Relaxed structures from a DFT study of Si at the Σ7 (321)[-111] symmetric tilt grain boundary in fcc Rh

They can include metastable forms and reference structures, such as a clean host or a free molecule. Learned potentials proposed many of the starting structures, and made any amorphous part.

A periodic cell (143 Rh and 1 Si atoms), relaxed in r2SCAN with the first 24 atoms held:
144
Lattice="8.7772 -4.1051 0 2.1943 8.2103 0 0 0 24.8754" pbc="T T T"
Rh 4.859 -0.434 0.525
Rh 2.664 3.671 0.525
Rh 9.247 3.671 0.525
Rh 2.851 1.184 0.847
Rh 9.433 1.184 0.847
Rh 7.239 5.289 0.847
Rh 9.316 -1.677 1.377
Rh 7.122 2.428 1.377
Rh 4.928 6.534 1.377
Rh 0.515 -0.152 1.903
Rh 7.097 -0.152 1.903
Rh 4.903 3.953 1.903
Rh 3.806 -0.152 22.973
Rh 1.611 3.953 22.973
Rh 8.194 3.953 22.973
Rh 6.025 -1.676 23.498
Rh 3.831 2.429 23.498
Rh 10.413 2.429 23.498
Rh 8.336 -2.921 24.029
Rh 6.142 1.184 24.029
Rh 3.947 5.289 24.029
Rh 1.568 -0.434 24.351
Rh 8.15 -0.434 24.351
Rh 5.956 3.671 24.351
Rh 7.134 -2.773 2.424
Rh 4.942 1.334 2.424
Rh 2.747 5.439 2.428
Rh 4.927 -1.33 2.949
Rh 2.732 2.777 2.948
Rh 9.313 2.774 2.947
Rh 2.732 0.145 3.415
Rh 9.313 0.143 3.413
Rh 7.117 4.246 3.411
Rh 0.547 1.615 3.936
Rh 7.126 1.615 3.936
Rh 4.933 5.721 3.942
Rh 7.132 -1.029 4.441
Rh 4.932 3.083 4.448
Rh 2.742 7.186 4.438
Rh 4.942 0.437 4.97
Rh 2.74 4.541 4.975
Rh 9.329 4.537 4.97
Rh 4.937 -2.211 5.474
Rh 2.742 1.889 5.469
Rh 9.326 1.894 5.471
Rh 2.734 -0.74 5.956
Rh 9.319 -0.737 5.952
Rh 7.121 3.362 5.957
Rh 0.554 0.74 6.491
Rh 7.123 0.737 6.483
Rh 4.939 4.848 6.494
Rh 7.13 -1.893 6.975
Rh 4.926 2.216 6.977
Rh 2.736 6.308 7.005
Rh 4.929 -0.43 7.477
Rh 2.736 3.691 7.511
Rh 9.317 3.671 7.473
Rh 2.736 1.02 7.996
Rh 9.33 1.028 8.021
Rh 7.121 5.13 8.008
Rh 9.321 -1.606 8.501
Rh 7.13 2.49 8.503
Rh 4.903 6.581 8.53
Rh 0.554 -0.161 9.04
Rh 7.143 -0.138 9.033
Rh 4.908 3.991 9.054
Si 2.74 5.461 9.443
Rh 7.141 -2.772 9.498
Rh 4.948 1.339 9.49
Rh 4.94 -1.327 10.004
Rh 2.732 2.784 10.004
Rh 9.333 2.77 9.999
Rh 2.781 0.162 10.541
Rh 9.383 0.162 10.518
Rh 7.162 4.264 10.543
Rh 0.557 1.687 11.064
Rh 7.149 1.679 11.053
Rh 4.976 5.809 11.068
Rh 2.661 7.024 11.531
Rh 7.012 -1.205 11.609
Rh 4.824 2.909 11.598
Rh 2.847 4.56 11.842
Rh 5.023 0.429 11.909
Rh 9.42 4.521 11.911
Rh 8.316 0.426 12.946
Rh 1.726 0.434 12.955
Rh 6.118 4.531 12.962
Rh 3.737 -1.186 13.288
Rh 1.564 2.941 13.273
Rh 8.121 2.909 13.273
Rh 6.047 -2.441 13.814
Rh 3.85 1.666 13.813
Rh 1.67 5.77 13.782
Rh 6.071 0.144 14.329
Rh 10.458 4.249 14.334
Rh 3.869 4.257 14.318
Rh 8.234 -1.338 14.849
Rh 6.03 2.765 14.856
Rh 3.837 6.877 14.854
Rh 1.656 1.327 15.375
Rh 8.241 1.323 15.374
Rh 6.045 5.43 15.379
Rh 3.855 -0.145 15.843
Rh 1.661 3.96 15.837
Rh 8.242 3.957 15.841
Rh 6.041 -1.618 16.366
Rh 3.842 2.489 16.366
Rh 10.425 2.486 16.359
Rh 8.229 -3.083 16.871
Rh 6.035 1.022 16.871
Rh 3.84 5.125 16.869
Rh 1.644 -0.44 17.395
Rh 8.228 -0.439 17.396
Rh 6.032 3.665 17.397
Rh 1.644 2.208 17.899
Rh 8.227 2.205 17.897
Rh 6.033 6.311 17.899
Rh 3.847 0.737 18.383
Rh 1.652 4.842 18.381
Rh 8.236 4.841 18.383
Rh 6.03 -0.745 18.919
Rh 3.836 3.362 18.92
Rh 10.419 3.36 18.918
Rh 8.233 -2.214 19.404
Rh 6.039 1.891 19.404
Rh 3.844 5.998 19.402
Rh 1.65 0.432 19.905
Rh 8.233 0.431 19.905
Rh 6.039 4.537 19.906
Rh 3.843 -1.028 20.431
Rh 1.648 3.077 20.431
Rh 8.232 3.076 20.43
Rh 6.033 -2.494 20.936
Rh 3.84 1.612 20.937
Rh 1.645 5.716 20.936
Rh 6.023 0.139 21.464
Rh 3.828 4.245 21.464
Rh 10.411 4.244 21.463
Rh 8.22 -1.332 21.927
Rh 6.025 2.773 21.927
Rh 3.831 6.878 21.927
Rh 1.649 1.331 22.447
Rh 8.232 1.331 22.447
Rh 6.038 5.436 22.448

A slab (144 Rh and 1 Si atoms, net moment 10.2 μB), relaxed in r2SCAN with the first 24 atoms held:
145
Lattice="8.7772 -4.1051 0 2.1943 8.2103 0 0 0 36.84" pbc="T T F"
Rh 3.808 -0.15 16.514
Rh 1.614 3.955 16.514
Rh 8.196 3.955 16.514
Rh 6.025 -1.67 17.04
Rh 3.83 2.435 17.04
Rh 10.413 2.435 17.04
Rh 8.342 -2.913 17.57
Rh 6.148 1.192 17.57
Rh 3.953 5.297 17.57
Rh 1.571 -0.426 17.893
Rh 8.153 -0.427 17.893
Rh 5.959 3.678 17.893
Rh 4.862 -0.426 18.942
Rh 2.667 3.678 18.942
Rh 9.25 3.678 18.942
Rh 2.856 1.192 19.265
Rh 9.439 1.192 19.265
Rh 7.245 5.297 19.265
Rh 9.316 -1.67 19.795
Rh 7.122 2.435 19.795
Rh 4.927 6.54 19.795
Rh 0.517 -0.15 20.321
Rh 7.099 -0.15 20.321
Rh 4.905 3.955 20.321
Si 8.381 -2.152 6.264
Rh 1.621 0.5 6.44
Rh 8.246 0.36 6.454
Rh 6.099 4.568 6.488
Rh 3.865 -1.027 6.946
Rh 1.688 3.092 6.941
Rh 8.213 3.064 6.931
Rh 6.107 -2.472 7.26
Rh 3.818 1.595 7.402
Rh 1.618 5.677 7.4
Rh 6.014 0.155 7.873
Rh 10.415 4.218 7.856
Rh 3.872 4.264 7.872
Rh 6.016 2.765 8.342
Rh 3.823 6.866 8.318
Rh 8.214 -1.306 8.469
Rh 1.642 1.297 8.906
Rh 8.213 1.315 8.892
Rh 6.038 5.425 8.904
Rh 3.843 -0.14 9.41
Rh 1.663 3.976 9.427
Rh 8.239 3.975 9.386
Rh 6.042 -1.601 9.915
Rh 3.852 2.51 9.915
Rh 10.433 2.494 9.924
Rh 8.233 -3.072 10.428
Rh 6.043 1.043 10.404
Rh 3.847 5.149 10.418
Rh 1.637 -0.432 10.932
Rh 6.028 3.68 10.93
Rh 8.227 -0.41 10.989
Rh 1.638 2.207 11.414
Rh 8.222 2.216 11.422
Rh 6.03 6.319 11.419
Rh 3.839 0.739 11.916
Rh 1.654 4.843 11.933
Rh 8.227 4.844 11.905
Rh 6.025 -0.741 12.456
Rh 3.835 3.358 12.453
Rh 10.416 3.358 12.456
Rh 8.233 -2.213 12.949
Rh 6.037 1.895 12.941
Rh 3.844 5.999 12.947
Rh 6.04 4.543 13.445
Rh 1.652 0.434 13.451
Rh 8.235 0.446 13.468
Rh 3.845 -1.022 13.972
Rh 1.652 3.081 13.97
Rh 8.233 3.086 13.967
Rh 6.036 -2.49 14.479
Rh 3.842 1.617 14.48
Rh 1.649 5.721 14.487
Rh 6.022 0.141 15.001
Rh 3.83 4.245 15.004
Rh 10.412 4.248 15.003
Rh 8.221 -1.332 15.467
Rh 6.027 2.776 15.466
Rh 3.831 6.878 15.468
Rh 1.653 1.334 15.986
Rh 8.235 1.334 15.99
Rh 6.041 5.438 15.984
Rh 7.139 -2.773 20.848
Rh 4.944 1.333 20.848
Rh 2.75 5.437 20.848
Rh 4.93 -1.332 21.369
Rh 2.736 2.773 21.369
Rh 9.318 2.773 21.369
Rh 2.732 0.14 21.831
Rh 9.315 0.14 21.831
Rh 7.121 4.245 21.831
Rh 0.552 1.617 22.353
Rh 7.134 1.616 22.353
Rh 4.94 5.722 22.353
Rh 7.138 -1.023 22.863
Rh 4.943 3.082 22.863
Rh 2.749 7.187 22.863
Rh 4.943 0.436 23.382
Rh 2.749 4.541 23.382
Rh 9.332 4.541 23.382
Rh 4.943 -2.213 23.891
Rh 2.749 1.893 23.891
Rh 9.331 1.893 23.891
Rh 2.737 -0.746 24.381
Rh 9.32 -0.746 24.382
Rh 7.126 3.359 24.381
Rh 0.551 0.739 24.916
Rh 7.133 0.738 24.916
Rh 4.939 4.843 24.916
Rh 7.128 -1.894 25.411
Rh 4.933 2.211 25.411
Rh 2.739 6.316 25.411
Rh 4.934 -0.428 25.896
Rh 2.739 3.677 25.897
Rh 9.322 3.677 25.896
Rh 2.752 1.044 26.419
Rh 9.335 1.044 26.419
Rh 7.14 5.149 26.419
Rh 9.339 -1.598 26.913
Rh 7.144 2.507 26.913
Rh 4.95 6.613 26.913
Rh 0.558 -0.137 27.417
Rh 7.14 -0.137 27.417
Rh 4.946 3.968 27.417
Rh 7.121 -2.793 27.924
Rh 4.927 1.313 27.924
Rh 2.733 5.418 27.924
Rh 4.922 -1.349 28.49
Rh 2.728 2.756 28.49
Rh 9.311 2.756 28.49
Rh 2.751 0.14 28.966
Rh 9.334 0.14 28.966
Rh 7.139 4.245 28.966
Rh 0.552 1.603 29.42
Rh 7.134 1.602 29.42
Rh 4.94 5.707 29.42
Rh 7.138 -1.025 29.884
Rh 4.943 3.08 29.884
Rh 2.749 7.185 29.884
Rh 4.988 0.466 30.343
Rh 2.794 4.572 30.343
Rh 9.377 4.572 30.342

A slab (143 Rh and 1 Si atoms, net moment 8.5 μB), relaxed in r2SCAN with the first 24 atoms held:
144
Lattice="8.7772 -4.1051 0 2.1943 8.2103 0 0 0 36.84" pbc="T T F"
Rh 3.808 -0.15 16.514
Rh 1.614 3.955 16.514
Rh 8.196 3.955 16.514
Rh 6.025 -1.67 17.04
Rh 3.83 2.435 17.04
Rh 10.413 2.435 17.04
Rh 8.342 -2.913 17.57
Rh 6.148 1.192 17.57
Rh 3.953 5.297 17.57
Rh 1.571 -0.426 17.893
Rh 8.153 -0.427 17.893
Rh 5.959 3.678 17.893
Rh 4.862 -0.426 18.942
Rh 2.667 3.678 18.942
Rh 9.25 3.678 18.942
Rh 2.856 1.192 19.265
Rh 9.439 1.192 19.265
Rh 7.245 5.297 19.265
Rh 9.316 -1.67 19.795
Rh 7.122 2.435 19.795
Rh 4.927 6.54 19.795
Rh 0.517 -0.15 20.321
Rh 7.099 -0.15 20.321
Rh 4.905 3.955 20.321
Si 3.993 6.059 6.263
Rh 6.012 4.604 6.441
Rh 1.663 0.359 6.454
Rh 8.293 0.464 6.489
Rh 3.883 -1.014 6.941
Rh 1.63 3.063 6.93
Rh 8.254 3.078 6.946
Rh 1.719 5.737 7.262
Rh 6.013 -2.51 7.402
Rh 3.813 1.571 7.4
Rh 6.067 0.159 7.872
Rh 3.833 4.217 7.855
Rh 10.403 4.26 7.872
Rh 8.211 -1.34 8.342
Rh 6.018 2.76 8.317
Rh 3.825 6.904 8.469
Rh 1.631 1.315 8.893
Rh 8.233 1.32 8.904
Rh 6.031 5.402 8.907
Rh 3.858 -0.13 9.427
Rh 1.657 3.975 9.386
Rh 8.232 3.965 9.41
Rh 6.047 -1.595 9.915
Rh 3.851 2.494 9.924
Rh 10.431 2.504 9.915
Rh 8.238 -3.062 10.404
Rh 6.042 1.044 10.418
Rh 3.845 5.137 10.428
Rh 8.223 -0.426 10.93
Rh 6.026 3.672 10.933
Rh 1.644 -0.41 10.989
Rh 1.639 2.215 11.423
Rh 8.225 2.215 11.419
Rh 6.027 6.312 11.415
Rh 3.849 0.737 11.933
Rh 1.645 4.845 11.905
Rh 8.228 4.844 11.916
Rh 6.03 -0.747 12.453
Rh 3.833 3.358 12.455
Rh 10.414 3.365 12.456
Rh 8.232 -2.21 12.941
Rh 6.039 1.894 12.947
Rh 3.845 5.997 12.949
Rh 8.235 0.438 13.445
Rh 1.652 0.446 13.468
Rh 6.04 4.539 13.451
Rh 3.846 -1.025 13.97
Rh 1.65 3.086 13.967
Rh 8.233 3.083 13.972
Rh 6.036 -2.488 14.48
Rh 3.843 1.616 14.487
Rh 1.647 5.72 14.478
Rh 6.024 0.139 15.005
Rh 3.829 4.247 15.003
Rh 10.411 4.246 15.001
Rh 8.221 -1.329 15.466
Rh 6.026 2.773 15.468
Rh 3.832 6.878 15.467
Rh 1.653 1.334 15.99
Rh 8.235 1.333 15.984
Rh 6.042 5.439 15.986
Rh 7.138 -2.772 20.847
Rh 4.944 1.333 20.849
Rh 2.75 5.438 20.848
Rh 4.928 -1.331 21.369
Rh 2.737 2.774 21.369
Rh 9.32 2.774 21.367
Rh 2.732 0.142 21.832
Rh 9.316 0.141 21.829
Rh 7.12 4.247 21.83
Rh 0.553 1.617 22.347
Rh 7.134 1.618 22.35
Rh 4.94 5.726 22.355
Rh 7.137 -1.023 22.858
Rh 4.942 3.084 22.863
Rh 2.749 7.182 22.873
Rh 4.944 0.437 23.381
Rh 2.748 4.538 23.385
Rh 9.331 4.54 23.379
Rh 4.941 -2.212 23.89
Rh 2.748 1.894 23.891
Rh 9.327 1.888 23.889
Rh 2.737 -0.737 24.398
Rh 9.322 -0.744 24.379
Rh 7.125 3.36 24.38
Rh 0.55 0.742 24.917
Rh 7.132 0.74 24.909
Rh 4.938 4.848 24.912
Rh 7.129 -1.897 25.4
Rh 4.934 2.216 25.411
Rh 2.739 6.317 25.406
Rh 4.942 -0.424 25.899
Rh 2.742 3.685 25.905
Rh 9.324 3.675 25.887
Rh 2.751 1.04 26.417
Rh 9.34 1.045 26.421
Rh 7.139 5.148 26.414
Rh 9.341 -1.591 26.899
Rh 7.15 2.507 26.91
Rh 4.943 6.607 26.923
Rh 0.561 -0.147 27.412
Rh 7.124 -0.148 27.407
Rh 4.937 3.978 27.423
Rh 7.124 -2.799 27.913
Rh 4.922 1.316 27.918
Rh 2.728 5.394 27.995
Rh 4.92 -1.351 28.48
Rh 2.741 2.794 28.479
Rh 9.327 2.754 28.477
Rh 9.318 0.124 28.913
Rh 2.758 0.15 28.974
Rh 7.144 4.251 28.965
Rh 0.562 1.626 29.397
Rh 7.143 1.599 29.414
Rh 4.92 5.693 29.401
Rh 4.995 3.065 29.849
Rh 2.775 7.24 29.845
Rh 7.134 -1.028 29.874
Rh 4.994 0.465 30.33
Rh 9.385 4.583 30.332

A slab (143 Rh and 1 Si atoms, net moment 10.3 μB), relaxed in r2SCAN with the first 24 atoms held:
144
Lattice="8.7772 -4.1051 0 2.1943 8.2103 0 0 0 36.84" pbc="T T F"
Rh 3.808 -0.15 16.514
Rh 1.614 3.955 16.514
Rh 8.196 3.955 16.514
Rh 6.025 -1.67 17.04
Rh 3.83 2.435 17.04
Rh 10.413 2.435 17.04
Rh 8.342 -2.913 17.57
Rh 6.148 1.192 17.57
Rh 3.953 5.297 17.57
Rh 1.571 -0.426 17.893
Rh 8.153 -0.427 17.893
Rh 5.959 3.678 17.893
Rh 4.862 -0.426 18.942
Rh 2.667 3.678 18.942
Rh 9.25 3.678 18.942
Rh 2.856 1.192 19.265
Rh 9.439 1.192 19.265
Rh 7.245 5.297 19.265
Rh 9.316 -1.67 19.795
Rh 7.122 2.435 19.795
Rh 4.927 6.54 19.795
Rh 0.517 -0.15 20.321
Rh 7.099 -0.15 20.321
Rh 4.905 3.955 20.321
Rh 1.696 0.467 6.492
Rh 8.278 0.467 6.492
Rh 6.084 4.572 6.492
Rh 3.845 -1.025 6.951
Rh 1.651 3.08 6.951
Rh 8.234 3.08 6.951
Rh 6.036 -2.502 7.415
Rh 3.842 1.603 7.415
Rh 1.648 5.708 7.415
Rh 6.041 0.14 7.868
Rh 3.847 4.245 7.868
Rh 10.43 4.245 7.868
Rh 8.213 -1.348 8.345
Rh 6.019 2.757 8.345
Rh 3.824 6.862 8.345
Rh 1.635 1.313 8.911
Rh 8.217 1.313 8.911
Rh 6.023 5.418 8.911
Rh 3.848 -0.137 9.418
Rh 1.654 3.969 9.418
Rh 8.237 3.969 9.418
Rh 6.046 -1.597 9.921
Rh 3.852 2.508 9.921
Rh 10.435 2.508 9.921
Rh 8.237 -3.061 10.416
Rh 6.042 1.044 10.416
Rh 3.848 5.149 10.416
Rh 1.641 -0.428 10.938
Rh 8.224 -0.428 10.938
Rh 6.03 3.678 10.938
Rh 1.641 2.211 11.424
Rh 8.224 2.211 11.424
Rh 6.03 6.316 11.424
Rh 3.841 0.739 11.919
Rh 1.647 4.844 11.919
Rh 8.23 4.844 11.919
Rh 6.028 -0.746 12.453
Rh 3.834 3.36 12.453
Rh 10.417 3.36 12.454
Rh 8.234 -2.212 12.944
Rh 6.039 1.893 12.944
Rh 3.845 5.998 12.944
Rh 1.651 0.436 13.453
Rh 8.234 0.436 13.453
Rh 6.04 4.541 13.453
Rh 3.846 -1.023 13.972
Rh 1.651 3.083 13.972
Rh 8.234 3.082 13.973
Rh 6.037 -2.489 14.482
Rh 3.843 1.617 14.482
Rh 1.649 5.722 14.482
Rh 6.023 0.141 15.004
Rh 3.829 4.246 15.003
Rh 10.412 4.246 15.004
Rh 8.221 -1.332 15.466
Rh 6.026 2.773 15.466
Rh 3.832 6.878 15.466
Rh 1.653 1.333 15.987
Rh 8.236 1.332 15.987
Rh 6.041 5.438 15.987
Rh 7.138 -2.772 20.848
Rh 4.944 1.333 20.846
Rh 2.751 5.437 20.848
Rh 4.93 -1.332 21.369
Rh 2.736 2.775 21.368
Rh 9.317 2.774 21.369
Rh 2.734 0.142 21.827
Rh 9.315 0.14 21.833
Rh 7.12 4.247 21.832
Rh 0.552 1.619 22.354
Rh 7.134 1.619 22.35
Rh 4.942 5.724 22.358
Rh 7.14 -1.021 22.865
Rh 4.942 3.083 22.863
Rh 2.749 7.192 22.858
Rh 4.944 0.439 23.378
Rh 2.747 4.538 23.38
Rh 9.329 4.542 23.383
Rh 4.943 -2.212 23.891
Rh 2.747 1.894 23.888
Rh 9.325 1.893 23.889
Rh 2.746 -0.739 24.382
Rh 9.321 -0.743 24.392
Rh 7.122 3.359 24.382
Rh 0.549 0.745 24.919
Rh 7.134 0.742 24.916
Rh 4.937 4.843 24.919
Rh 7.13 -1.896 25.409
Rh 4.928 2.209 25.416
Rh 2.742 6.334 25.355
Rh 4.944 -0.424 25.894
Rh 2.738 3.677 25.894
Rh 9.324 3.673 25.898
Rh 2.75 1.026 26.412
Rh 9.336 1.044 26.429
Rh 7.141 5.149 26.42
Rh 9.344 -1.588 26.931
Rh 7.142 2.502 26.919
Rh 4.954 6.609 26.912
Rh 0.562 -0.15 27.428
Rh 7.14 -0.142 27.416
Rh 4.946 3.964 27.424
Rh 7.127 -2.793 27.923
Rh 4.918 1.318 27.942
Rh 2.729 5.437 27.877
Rh 4.947 -1.333 28.473
Rh 2.726 2.753 28.498
Rh 9.295 2.764 28.478
Rh 2.74 0.115 28.979
Rh 7.126 4.249 28.973
Rh 9.383 0.152 29.053
Rh 0.541 1.598 29.422
Rh 7.142 1.596 29.422
Rh 4.956 5.71 29.426
Rh 7.146 -1.029 29.886
Rh 4.924 3.086 29.907
Rh 2.723 7.137 29.902
Si 2.906 4.585 30.069
Rh 4.993 0.449 30.345
Rh 9.362 4.566 30.339

A slab (143 Rh and 1 Si atoms, net moment 0.6 μB), relaxed in r2SCAN with the first 24 atoms held:
144
Lattice="8.7772 -4.1051 0 2.1943 8.2103 0 0 0 36.84" pbc="T T F"
Rh 3.808 -0.15 16.514
Rh 1.614 3.955 16.514
Rh 8.196 3.955 16.514
Rh 6.025 -1.67 17.04
Rh 3.83 2.435 17.04
Rh 10.413 2.435 17.04
Rh 8.342 -2.913 17.57
Rh 6.148 1.192 17.57
Rh 3.953 5.297 17.57
Rh 1.571 -0.426 17.893
Rh 8.153 -0.427 17.893
Rh 5.959 3.678 17.893
Rh 4.862 -0.426 18.942
Rh 2.667 3.678 18.942
Rh 9.25 3.678 18.942
Rh 2.856 1.192 19.265
Rh 9.439 1.192 19.265
Rh 7.245 5.297 19.265
Rh 9.316 -1.67 19.795
Rh 7.122 2.435 19.795
Rh 4.927 6.54 19.795
Rh 0.517 -0.15 20.321
Rh 7.099 -0.15 20.321
Rh 4.905 3.955 20.321
Si 3.993 6.059 6.263
Rh 6.012 4.604 6.441
Rh 1.663 0.359 6.454
Rh 8.293 0.464 6.489
Rh 3.883 -1.014 6.941
Rh 1.63 3.063 6.93
Rh 8.254 3.078 6.946
Rh 1.719 5.737 7.262
Rh 6.013 -2.51 7.402
Rh 3.813 1.571 7.4
Rh 6.067 0.159 7.872
Rh 3.833 4.217 7.855
Rh 10.403 4.26 7.872
Rh 8.211 -1.34 8.342
Rh 6.018 2.76 8.317
Rh 3.825 6.904 8.469
Rh 1.631 1.315 8.893
Rh 8.233 1.32 8.904
Rh 6.031 5.402 8.907
Rh 3.858 -0.13 9.427
Rh 1.657 3.975 9.386
Rh 8.232 3.965 9.41
Rh 6.047 -1.595 9.915
Rh 3.851 2.494 9.924
Rh 10.431 2.504 9.915
Rh 8.238 -3.062 10.404
Rh 6.042 1.044 10.418
Rh 3.845 5.137 10.428
Rh 8.223 -0.426 10.93
Rh 6.026 3.672 10.933
Rh 1.644 -0.41 10.989
Rh 1.639 2.215 11.423
Rh 8.225 2.215 11.419
Rh 6.027 6.312 11.415
Rh 3.849 0.737 11.933
Rh 1.645 4.845 11.905
Rh 8.228 4.844 11.916
Rh 6.03 -0.747 12.453
Rh 3.833 3.358 12.455
Rh 10.414 3.365 12.456
Rh 8.232 -2.21 12.941
Rh 6.039 1.894 12.947
Rh 3.845 5.997 12.949
Rh 8.235 0.438 13.445
Rh 1.652 0.446 13.468
Rh 6.04 4.539 13.451
Rh 3.846 -1.025 13.97
Rh 1.65 3.086 13.967
Rh 8.233 3.083 13.972
Rh 6.036 -2.488 14.48
Rh 3.843 1.616 14.487
Rh 1.647 5.72 14.478
Rh 6.024 0.139 15.005
Rh 3.829 4.247 15.003
Rh 10.411 4.246 15.001
Rh 8.221 -1.329 15.466
Rh 6.026 2.773 15.468
Rh 3.832 6.878 15.467
Rh 1.653 1.334 15.99
Rh 8.235 1.333 15.984
Rh 6.042 5.439 15.986
Rh 7.138 -2.772 20.847
Rh 4.944 1.333 20.849
Rh 2.75 5.438 20.848
Rh 4.928 -1.331 21.369
Rh 2.737 2.774 21.369
Rh 9.32 2.774 21.367
Rh 2.732 0.142 21.832
Rh 9.316 0.141 21.829
Rh 7.12 4.247 21.83
Rh 0.553 1.617 22.347
Rh 7.134 1.618 22.35
Rh 4.94 5.726 22.355
Rh 7.137 -1.023 22.858
Rh 4.942 3.084 22.863
Rh 2.749 7.182 22.873
Rh 4.944 0.437 23.381
Rh 2.748 4.538 23.385
Rh 9.331 4.54 23.379
Rh 4.941 -2.212 23.89
Rh 2.748 1.894 23.891
Rh 9.327 1.888 23.889
Rh 2.737 -0.737 24.398
Rh 9.322 -0.744 24.379
Rh 7.125 3.36 24.38
Rh 0.55 0.742 24.917
Rh 7.132 0.74 24.909
Rh 4.938 4.848 24.912
Rh 7.129 -1.897 25.4
Rh 4.934 2.216 25.411
Rh 2.739 6.317 25.406
Rh 4.942 -0.424 25.899
Rh 2.742 3.685 25.905
Rh 9.324 3.675 25.887
Rh 2.751 1.04 26.417
Rh 9.34 1.045 26.421
Rh 7.139 5.148 26.414
Rh 9.341 -1.591 26.899
Rh 7.15 2.507 26.91
Rh 4.943 6.607 26.923
Rh 0.561 -0.147 27.412
Rh 7.124 -0.148 27.407
Rh 4.937 3.978 27.423
Rh 7.124 -2.799 27.913
Rh 4.922 1.316 27.918
Rh 2.728 5.394 27.995
Rh 4.92 -1.351 28.48
Rh 2.741 2.794 28.479
Rh 9.327 2.754 28.477
Rh 9.318 0.124 28.913
Rh 2.758 0.15 28.974
Rh 7.144 4.251 28.965
Rh 0.562 1.626 29.397
Rh 7.143 1.599 29.414
Rh 4.92 5.693 29.401
Rh 4.995 3.065 29.849
Rh 2.775 7.24 29.845
Rh 7.134 -1.028 29.874
Rh 4.994 0.465 30.33
Rh 9.385 4.583 30.332

A slab (143 Rh and 1 Si atoms, net moment 2.5 μB), relaxed in r2SCAN with the first 24 atoms held:
144
Lattice="8.7772 -4.1051 0 2.1943 8.2103 0 0 0 36.84" pbc="T T F"
Rh 3.808 -0.15 16.514
Rh 1.614 3.955 16.514
Rh 8.196 3.955 16.514
Rh 6.025 -1.67 17.04
Rh 3.83 2.435 17.04
Rh 10.413 2.435 17.04
Rh 8.342 -2.913 17.57
Rh 6.148 1.192 17.57
Rh 3.953 5.297 17.57
Rh 1.571 -0.426 17.893
Rh 8.153 -0.427 17.893
Rh 5.959 3.678 17.893
Rh 4.862 -0.426 18.942
Rh 2.667 3.678 18.942
Rh 9.25 3.678 18.942
Rh 2.856 1.192 19.265
Rh 9.439 1.192 19.265
Rh 7.245 5.297 19.265
Rh 9.316 -1.67 19.795
Rh 7.122 2.435 19.795
Rh 4.927 6.54 19.795
Rh 0.517 -0.15 20.321
Rh 7.099 -0.15 20.321
Rh 4.905 3.955 20.321
Rh 1.697 0.467 6.492
Rh 8.28 0.466 6.492
Rh 6.086 4.572 6.492
Rh 3.847 -1.025 6.951
Rh 1.653 3.08 6.951
Rh 8.236 3.08 6.951
Rh 6.038 -2.503 7.415
Rh 3.844 1.602 7.415
Rh 1.65 5.707 7.415
Rh 6.043 0.14 7.868
Rh 3.849 4.245 7.869
Rh 10.432 4.245 7.869
Rh 8.215 -1.349 8.345
Rh 6.021 2.757 8.345
Rh 3.826 6.862 8.345
Rh 1.637 1.313 8.911
Rh 8.219 1.313 8.911
Rh 6.025 5.418 8.911
Rh 3.85 -0.137 9.418
Rh 1.656 3.968 9.418
Rh 8.239 3.968 9.418
Rh 6.048 -1.598 9.922
Rh 3.854 2.507 9.922
Rh 10.437 2.507 9.922
Rh 8.238 -3.061 10.416
Rh 6.044 1.044 10.417
Rh 3.85 5.149 10.416
Rh 1.643 -0.428 10.939
Rh 8.226 -0.428 10.939
Rh 6.032 3.677 10.939
Rh 1.643 2.211 11.424
Rh 8.226 2.211 11.425
Rh 6.031 6.316 11.425
Rh 3.843 0.739 11.92
Rh 1.648 4.844 11.92
Rh 8.231 4.844 11.92
Rh 6.029 -0.746 12.454
Rh 3.835 3.359 12.454
Rh 10.418 3.359 12.454
Rh 8.235 -2.212 12.944
Rh 6.04 1.893 12.944
Rh 3.846 5.998 12.944
Rh 1.652 0.436 13.453
Rh 8.235 0.436 13.453
Rh 6.041 4.541 13.453
Rh 3.847 -1.023 13.972
Rh 1.652 3.082 13.972
Rh 8.235 3.082 13.973
Rh 6.038 -2.489 14.482
Rh 3.843 1.617 14.482
Rh 1.649 5.722 14.482
Rh 6.024 0.141 15.004
Rh 3.83 4.246 15.003
Rh 10.412 4.246 15.004
Rh 8.221 -1.332 15.466
Rh 6.027 2.773 15.466
Rh 3.832 6.878 15.466
Rh 1.653 1.333 15.987
Rh 8.236 1.332 15.987
Rh 6.041 5.438 15.987
Rh 7.138 -2.772 20.849
Rh 4.944 1.333 20.846
Rh 2.751 5.437 20.849
Rh 4.93 -1.333 21.369
Rh 2.735 2.775 21.368
Rh 9.317 2.773 21.369
Rh 2.734 0.141 21.826
Rh 9.315 0.14 21.834
Rh 7.119 4.247 21.832
Rh 0.551 1.619 22.354
Rh 7.133 1.618 22.351
Rh 4.942 5.723 22.358
Rh 7.139 -1.022 22.865
Rh 4.941 3.082 22.864
Rh 2.749 7.192 22.858
Rh 4.942 0.438 23.378
Rh 2.746 4.538 23.381
Rh 9.328 4.542 23.383
Rh 4.942 -2.212 23.891
Rh 2.746 1.893 23.888
Rh 9.324 1.893 23.89
Rh 2.746 -0.739 24.383
Rh 9.32 -0.743 24.392
Rh 7.122 3.358 24.382
Rh 0.548 0.745 24.92
Rh 7.133 0.742 24.916
Rh 4.937 4.842 24.92
Rh 7.128 -1.896 25.409
Rh 4.927 2.208 25.417
Rh 2.742 6.335 25.355
Rh 4.942 -0.424 25.894
Rh 2.738 3.677 25.894
Rh 9.323 3.673 25.899
Rh 2.749 1.025 26.412
Rh 9.337 1.044 26.43
Rh 7.14 5.149 26.42
Rh 9.343 -1.589 26.931
Rh 7.142 2.502 26.918
Rh 4.953 6.608 26.913
Rh 0.562 -0.151 27.428
Rh 7.139 -0.142 27.416
Rh 4.946 3.963 27.424
Rh 7.125 -2.793 27.921
Rh 4.916 1.318 27.942
Rh 2.728 5.436 27.879
Rh 4.945 -1.333 28.474
Rh 2.725 2.754 28.497
Rh 9.295 2.763 28.479
Rh 2.739 0.115 28.979
Rh 7.125 4.248 28.973
Rh 9.384 0.152 29.055
Rh 0.541 1.599 29.422
Rh 7.142 1.597 29.423
Rh 4.958 5.712 29.426
Rh 7.148 -1.029 29.884
Rh 4.923 3.084 29.907
Rh 2.724 7.138 29.903
Si 2.907 4.584 30.072
Rh 4.994 0.449 30.345
Rh 9.363 4.566 30.337
